Relaxed point defects in La8Ge3Te4S (R-3m)

Each is one defect in a periodic cell, named by the atoms that it adds and removes. Nearby atoms may have rearranged, and its site needn't be the most stable one. Unless it was free, the lattice is the bulk crystal's, which may come from another functional.

One Te vacancy (Ge12La32S4Te15), relaxed in r2SCAN+rVV10:
63
Lattice="-8.8767 -5.1249 7.4341 0 10.2499 7.4341 -8.8767 5.1249 -7.4341" pbc="T T T"
La -11.082 3.866 -5.392
La -8.868 7.671 -5.371
La -6.673 3.841 -5.337
Ge -8.877 2.562 -3.717
S -4.438 2.56 -3.705
Ge -6.653 6.402 -3.715
La -8.887 5.131 -2.024
Te -17.707 0 0
Te -8.924 0 0
Te -4.438 0 0
Te -15.515 3.814 -0.003
Te -11.115 3.814 -0.003
Te -6.666 3.84 0.002
Te -8.877 7.687 0
Te -4.438 7.693 0.004
Te -11.088 11.535 -0.002
La -6.671 -1.259 2.042
La -4.438 2.565 2.033
La -15.527 6.408 2.046
La -11.103 6.408 2.046
La -13.315 10.235 2.045
La -8.866 10.243 2.024
La -11.08 -1.284 2.097
La -8.885 2.546 2.063
La -13.315 2.559 2.057
La -6.645 6.412 2.058
La -2.232 6.412 2.058
La -4.438 10.237 2.067
Ge -8.877 -2.562 3.717
Ge -11.1 1.277 3.719
Ge -6.66 1.282 3.714
Ge -2.216 1.282 3.714
S -17.749 5.125 3.717
Ge -13.315 5.125 3.717
S -8.881 5.125 3.717
Ge -4.438 5.125 3.717
Ge -11.1 8.973 3.715
Ge -6.66 8.968 3.72
Ge -2.216 8.968 3.72
La -11.08 11.534 5.337
La -13.315 0.015 5.389
La -8.866 0.006 5.41
La -4.438 0.013 5.367
La -15.527 3.842 5.388
La -11.103 3.842 5.388
La -6.645 3.838 5.376
La -2.232 3.838 5.376
La -13.315 7.691 5.377
La -8.885 7.704 5.371
La -4.438 7.685 5.401
La -6.671 11.508 5.392
Te -11.088 -1.285 7.436
Te -8.877 2.562 7.434
Te -4.438 2.557 7.43
Te -15.515 6.436 7.437
Te -11.115 6.436 7.437
Te -6.666 6.41 7.432
La -8.887 5.119 9.458
Ge -6.653 3.848 11.149
S -4.438 7.69 11.139
La -8.868 2.579 12.805
La -11.082 6.384 12.826
La -6.673 6.409 12.771
